Relaxed surfaces of SmNbB4 (Cmmm)

Miller indices refer to the conventional cell with roughly a = 7.4 Å, b = 9.6 Å, c = 3.7 Å. A slab's termination, or an adsorbate's site, needn't be the most stable one. Unless it was free, the lattice is the bulk crystal's, which may come from another functional.

A (131) slab (40 B, 10 Nb and 10 Sm atoms), relaxed in r2SCAN:
60
Lattice="7.1959 0 0 -2.1833 8.1718 0 0 0 25.8732" pbc="T T F"
Nb 5.981 2.961 7.94
B 5.206 0.73 8.038
B 3.925 1.776 8.018
B 0.406 4.552 7.96
Sm 0.664 7.262 8.022
B 5.05 6.629 8.334
Sm 3.268 4.461 8.466
B -1.253 5.196 8.628
Nb 0.227 0.77 8.71
B 2.381 1.743 8.842
B 0.95 3.019 8.774
B 3.506 7.356 8.788
B -0.278 2.661 10.11
B 5.568 3.881 10.083
B 2.362 6.608 10.13
Nb 0.572 4.937 10.163
B 1.928 0.522 10.352
Sm 4.657 1.229 10.503
Nb 1.963 2.835 10.948
Sm 5.161 6.56 10.926
B 0.698 7.255 10.88
B 0.205 1.193 11.075
B 2.823 5.128 11.097
B 4.157 3.892 11.184
B 1.604 4.799 12.38
B 0.27 6.036 12.356
B 6.427 0.561 12.514
Nb 2.475 7.07 12.541
B 3.737 2.687 12.636
Sm -0.711 3.371 12.72
Sm 2.006 0.534 13.154
B 4.755 1.218 13.238
Nb 3.833 5.007 13.332
B 2.065 3.345 13.359
B -1.157 6.041 13.518
B 4.705 7.278 13.494
B 4.335 0.013 14.69
B 1.091 2.713 14.798
B 3.485 6.949 14.776
Nb 6.528 1.07 14.925
Sm 1.147 5.517 14.947
B 5.61 4.822 14.993
Sm 3.835 2.676 15.37
B -0.633 3.383 15.521
B 3.946 5.469 15.743
Nb -1.46 7.14 15.71
B 2.924 0.024 15.79
B 1.573 1.244 15.764
B 6.111 2.162 17.031
B 0.346 0.886 17.099
B 2.802 4.721 17.085
Nb 1.068 3.136 17.163
B 0.365 6.881 17.246
Sm 3.04 7.616 17.407
B 1.258 5.448 17.539
B 3.285 3.175 17.835
Nb 2.51 0.944 17.934
B 4.566 2.129 17.855
Sm 5.644 4.815 17.851
B -1.293 7.525 17.913

A (010) slab (24 B, 6 Nb and 6 Sm atoms), relaxed in r2SCAN:
36
Lattice="3.6571 0 0 0 7.6269 0 0 0 29.1046" pbc="T T F"
Sm 0 0 7.741
B 1.829 2.002 8.318
B 1.829 5.625 8.318
B 1.829 3.813 8.712
Nb 0 2.514 9.555
Nb 0 5.113 9.555
B 1.829 0.906 9.737
B 1.829 6.72 9.737
B 1.829 3.813 10.577
B 1.829 2.119 11.232
B 1.829 5.508 11.232
Sm 0 0 11.592
Sm 0 3.813 12.576
B 1.829 1.72 13.005
B 1.829 5.907 13.005
B 1.829 0 13.654
Nb 0 1.315 14.552
B 1.829 2.906 14.552
B 1.829 4.721 14.552
Nb 0 6.312 14.552
B 1.829 0 15.451
B 1.829 1.72 16.099
B 1.829 5.907 16.099
Sm 0 3.813 16.528
Sm 0 0 17.513
B 1.829 2.119 17.873
B 1.829 5.508 17.873
B 1.829 3.813 18.527
B 1.829 0.906 19.368
B 1.829 6.72 19.368
Nb 0 2.514 19.55
Nb 0 5.113 19.55
B 1.829 3.813 20.393
B 1.829 2.002 20.786
B 1.829 5.625 20.786
Sm 0 0 21.364

A (221) slab (40 B, 10 Nb and 10 Sm atoms), relaxed in r2SCAN:
60
Lattice="6.1973 0 0 1.5042 9.4679 0 0 0 25.8634" pbc="T T F"
Nb 2.303 3.327 7.949
B 1.445 1.117 8.01
B 3.122 1.101 8.005
B 2.242 5.693 7.98
Sm 3.82 7.832 7.98
B 5.4 5.509 8.301
Sm 5.397 2.628 8.534
B 3.799 4.999 8.646
Nb 6.877 7.37 8.617
B 6.967 4.947 8.704
B 0.233 0.09 8.777
B 4.342 0.058 8.785
B 1.339 3.778 10.078
B 3.268 3.759 10.061
B 2.231 8.405 10.14
Nb 2.313 5.973 10.244
B 5.419 8.295 10.298
Sm 2.338 1.169 10.48
Nb 5.398 0.627 10.913
Sm 5.387 5.472 10.92
B 3.785 7.803 10.881
B 6.984 7.687 10.982
B 4.433 2.849 11.181
B 6.365 2.871 11.156
B 1.324 6.601 12.379
B 3.294 6.598 12.359
B 0.697 1.77 12.519
Nb 2.304 8.787 12.528
B 3.948 1.658 12.625
Sm 2.324 3.966 12.72
Sm 5.377 8.327 13.143
B 2.25 1.167 13.239
B 5.501 1.056 13.345
Nb 5.398 3.507 13.336
B 4.407 5.695 13.505
B 6.378 5.692 13.484
B 3.269 9.444 14.682
B 7.534 9.422 14.707
B 6.915 4.607 14.881
Sm 2.314 6.821 14.944
Nb 0.8 2.198 14.951
B 3.917 4.49 14.982
Sm 3.859 1.656 15.384
B 2.283 3.998 15.565
Nb 5.389 6.32 15.62
B 5.47 3.888 15.723
B 4.433 8.534 15.802
B 6.362 8.516 15.785
B 5.965 2.735 17.086
B 1.855 2.768 17.078
Nb 0.825 4.924 17.246
B 3.902 7.294 17.217
B 6.932 7.346 17.159
Sm 0.801 0.197 17.33
B 2.301 6.784 17.563
B 3.075 1.724 17.858
B 4.752 1.708 17.853
Sm 3.882 4.461 17.883
B 5.46 6.6 17.884
Nb 5.399 8.966 17.915

A (110) slab (16 B, 4 Nb and 4 Sm atoms), relaxed in r2SCAN:
24
Lattice="3.6571 0 0 0 6.1973 0 0 0 26.066" pbc="T T F"
B 1.829 0.031 7.871
B 1.829 1.696 7.966
Sm 0 3.867 8.247
Nb 0 0.817 8.867
B 1.829 5.466 9.47
B 1.829 2.298 9.689
B 1.829 3.924 10.395
B 1.829 0.715 10.618
Nb 0 5.408 11.04
Sm 0 2.333 11.833
B 1.829 0.178 12.335
B 1.829 4.432 12.309
B 1.829 1.327 13.731
B 1.829 3.269 13.757
Sm 0 5.369 14.233
Nb 0 2.293 15.026
B 1.829 0.79 15.448
B 1.829 3.777 15.671
B 1.829 5.404 16.377
B 1.829 2.235 16.596
Nb 0 0.687 17.199
Sm 0 3.835 17.819
B 1.829 6.005 18.1
B 1.829 1.473 18.195
